Relaxed structures from a DFT study of these cases:
- As in place of one Ru atom in the top plane of the Ru(10-10) surface
- As in place of one Ru atom 0.7 Å below the Ru(10-10) surface
- As in place of one Ru atom 3.0 Å below the Ru(10-10) surface
- As in place of one Ru atom 4.6 Å below the Ru(10-10) surface

They can include metastable forms, forms that only their symmetry keeps from distorting, and reference structures, such as a clean host or a free molecule. Many lattices were held, and may come from another functional. Learned potentials proposed many of the starting structures, and made any amorphous part.

A slab (1 As and 59 Ru atoms), relaxed in rev-vdW-DF2 with the first 18 atoms held:
60
Lattice="8.127 0 0 0 8.5463 0 0 0 23.7" pbc="T T F"
Ru 1.355 1.068 5.5
Ru 4.064 1.068 5.5
Ru 6.772 1.068 5.5
Ru 1.355 5.341 5.5
Ru 4.064 5.341 5.5
Ru 6.772 5.341 5.5
Ru 0 3.205 6.282
Ru 2.709 3.205 6.282
Ru 5.418 3.205 6.282
Ru 0 7.478 6.282
Ru 2.709 7.478 6.282
Ru 5.418 7.478 6.282
Ru 0 1.068 7.846
Ru 2.709 1.068 7.846
Ru 5.418 1.068 7.846
Ru 0 5.341 7.846
Ru 2.709 5.341 7.846
Ru 5.418 5.341 7.846
Ru 1.354 3.205 8.6
Ru 4.063 3.205 8.596
Ru 6.773 3.205 8.596
Ru 1.354 7.478 8.6
Ru 4.063 7.478 8.593
Ru 6.773 7.478 8.593
Ru 1.354 1.063 10.185
Ru 4.063 1.07 10.18
Ru 6.772 1.07 10.18
Ru 1.354 5.346 10.185
Ru 4.063 5.339 10.18
Ru 6.771 5.339 10.179
Ru 0 3.205 10.957
Ru 2.708 3.205 10.957
Ru 5.417 3.205 10.954
Ru 2.71 7.478 10.958
Ru 5.417 7.478 10.965
Ru 8.124 7.478 10.958
Ru 2.712 1.065 12.544
Ru 5.417 1.08 12.544
Ru 8.122 1.065 12.544
Ru 2.712 5.345 12.543
Ru 5.417 5.33 12.544
Ru 8.122 5.345 12.543
Ru 1.354 3.205 13.298
Ru 4.055 3.205 13.314
Ru 6.78 3.205 13.314
Ru 1.354 7.478 13.327
Ru 4.064 7.478 13.265
Ru 6.77 7.478 13.265
Ru 1.354 1.077 14.868
Ru 4.075 1.072 14.86
Ru 6.759 1.072 14.86
Ru 1.354 5.333 14.867
Ru 4.075 5.338 14.86
Ru 6.76 5.339 14.86
Ru 0.011 3.205 15.544
Ru 2.696 3.205 15.544
Ru 5.417 3.205 15.538
Ru 0.09 7.479 15.585
Ru 2.617 7.479 15.586
As 5.417 7.478 15.581

A slab (1 As and 59 Ru atoms), relaxed in rev-vdW-DF2 with the first 18 atoms held:
60
Lattice="8.127 0 0 0 8.5463 0 0 0 23.7" pbc="T T F"
Ru 1.355 1.068 5.5
Ru 4.064 1.068 5.5
Ru 6.772 1.068 5.5
Ru 1.355 5.341 5.5
Ru 4.064 5.341 5.5
Ru 6.772 5.341 5.5
Ru 0 3.205 6.282
Ru 2.709 3.205 6.282
Ru 5.418 3.205 6.282
Ru 0 7.478 6.282
Ru 2.709 7.478 6.282
Ru 5.418 7.478 6.282
Ru 0 1.068 7.846
Ru 2.709 1.068 7.846
Ru 5.418 1.068 7.846
Ru 0 5.341 7.846
Ru 2.709 5.341 7.846
Ru 5.418 5.341 7.846
Ru 1.354 3.205 8.593
Ru 4.066 3.202 8.6
Ru 6.769 3.202 8.6
Ru 1.354 7.478 8.593
Ru 4.066 7.48 8.6
Ru 6.77 7.48 8.6
Ru 1.354 1.069 10.177
Ru 4.051 1.068 10.201
Ru 6.785 1.068 10.201
Ru 1.354 5.342 10.179
Ru 4.061 5.342 10.183
Ru 6.773 5.342 10.183
Ru 0.003 3.207 10.948
Ru 2.705 3.207 10.948
Ru 5.417 3.207 10.948
Ru 0.003 7.476 10.948
Ru 2.705 7.476 10.948
Ru 5.418 7.476 10.948
Ru 2.713 1.068 12.527
Ru 8.123 1.068 12.528
Ru 5.418 5.341 12.543
Ru 5.417 1.068 12.557
Ru 0.008 5.342 12.552
Ru 2.7 5.342 12.552
Ru 1.355 3.184 13.317
Ru 4.057 3.22 13.299
Ru 6.778 3.221 13.299
Ru 1.355 7.5 13.318
Ru 4.057 7.463 13.299
Ru 6.778 7.463 13.299
Ru 4.095 1.068 14.848
Ru 6.74 1.068 14.849
Ru 1.353 5.342 14.852
Ru 4.06 5.341 14.878
Ru 6.772 5.341 14.877
Ru 0.006 3.168 15.51
Ru 2.701 3.166 15.51
Ru 5.417 3.205 15.542
Ru 0.006 7.515 15.51
Ru 2.701 7.516 15.51
Ru 5.417 7.478 15.542
As 1.351 1.068 16.103

A slab (1 As and 59 Ru atoms), relaxed in rev-vdW-DF2 with the first 18 atoms held:
60
Lattice="8.127 0 0 0 8.5463 0 0 0 23.7" pbc="T T F"
Ru 1.355 1.068 5.5
Ru 4.064 1.068 5.5
Ru 6.772 1.068 5.5
Ru 1.355 5.341 5.5
Ru 4.064 5.341 5.5
Ru 6.772 5.341 5.5
Ru 0 3.205 6.282
Ru 2.709 3.205 6.282
Ru 5.418 3.205 6.282
Ru 0 7.478 6.282
Ru 2.709 7.478 6.282
Ru 5.418 7.478 6.282
Ru 0 1.068 7.846
Ru 2.709 1.068 7.846
Ru 5.418 1.068 7.846
Ru 0 5.341 7.846
Ru 2.709 5.341 7.846
Ru 5.418 5.341 7.846
Ru 1.358 3.203 8.592
Ru 4.064 3.209 8.596
Ru 6.769 3.203 8.592
Ru 1.358 7.48 8.592
Ru 4.063 7.474 8.596
Ru 6.769 7.48 8.591
Ru 1.381 1.068 10.165
Ru 4.064 1.068 10.183
Ru 6.747 1.068 10.165
Ru 1.36 5.341 10.178
Ru 4.064 5.341 10.183
Ru 6.768 5.341 10.178
Ru 0.001 3.231 10.941
Ru 0 7.452 10.941
Ru 2.709 3.214 10.959
Ru 5.42 3.214 10.959
Ru 2.709 7.469 10.959
Ru 5.419 7.469 10.959
As 0 1.068 12.477
Ru 2.753 1.068 12.541
Ru 5.375 1.068 12.541
Ru 0 5.341 12.543
Ru 2.708 5.341 12.539
Ru 5.42 5.341 12.54
Ru 1.353 3.22 13.319
Ru 4.063 3.21 13.314
Ru 6.773 3.22 13.319
Ru 1.353 7.462 13.319
Ru 4.063 7.473 13.314
Ru 6.773 7.462 13.319
Ru 1.345 1.068 14.9
Ru 4.064 1.068 14.863
Ru 6.782 1.068 14.901
Ru 1.373 5.341 14.863
Ru 4.064 5.341 14.869
Ru 6.756 5.341 14.863
Ru 0.001 3.24 15.552
Ru 2.703 3.194 15.559
Ru 5.425 3.194 15.558
Ru 0.001 7.443 15.552
Ru 2.702 7.489 15.559
Ru 5.425 7.488 15.558

A slab (1 As and 59 Ru atoms), relaxed in rev-vdW-DF2 with the first 18 atoms held:
60
Lattice="8.127 0 0 0 8.5463 0 0 0 23.7" pbc="T T F"
Ru 1.355 1.068 5.5
Ru 4.064 1.068 5.5
Ru 6.772 1.068 5.5
Ru 1.355 5.341 5.5
Ru 4.064 5.341 5.5
Ru 6.772 5.341 5.5
Ru 0 3.205 6.282
Ru 2.709 3.205 6.282
Ru 5.418 3.205 6.282
Ru 0 7.478 6.282
Ru 2.709 7.478 6.282
Ru 5.418 7.478 6.282
Ru 0 1.068 7.846
Ru 2.709 1.068 7.846
Ru 5.418 1.068 7.846
Ru 0 5.341 7.846
Ru 2.709 5.341 7.846
Ru 5.418 5.341 7.846
Ru 1.353 3.205 8.59
Ru 4.063 3.205 8.6
Ru 6.774 3.205 8.59
Ru 1.358 7.478 8.556
Ru 4.063 7.478 8.601
Ru 6.769 7.478 8.556
Ru 1.358 1.087 10.183
Ru 4.063 1.072 10.19
Ru 6.768 1.086 10.183
Ru 1.358 5.324 10.183
Ru 4.063 5.338 10.189
Ru 6.768 5.324 10.183
As 0 7.478 10.94
Ru -0.001 3.205 10.962
Ru 2.707 3.205 10.963
Ru 5.418 3.205 10.963
Ru 2.755 7.478 10.959
Ru 5.37 7.478 10.959
Ru 2.703 1.081 12.549
Ru 5.421 1.08 12.548
Ru 2.703 5.33 12.549
Ru 5.421 5.33 12.549
Ru 8.126 1.093 12.563
Ru 8.126 5.317 12.563
Ru 1.359 3.205 13.329
Ru 4.062 3.206 13.317
Ru 6.765 3.205 13.33
Ru 1.373 7.479 13.336
Ru 4.062 7.479 13.309
Ru 6.751 7.479 13.336
Ru 1.356 1.073 14.878
Ru 4.062 1.08 14.875
Ru 6.768 1.073 14.878
Ru 1.356 5.338 14.877
Ru 4.062 5.331 14.875
Ru 6.768 5.338 14.878
Ru 2.699 7.479 15.531
Ru 5.424 7.479 15.53
Ru 2.708 3.206 15.566
Ru 5.416 3.206 15.566
Ru 8.126 3.206 15.56
Ru 8.126 7.478 15.557
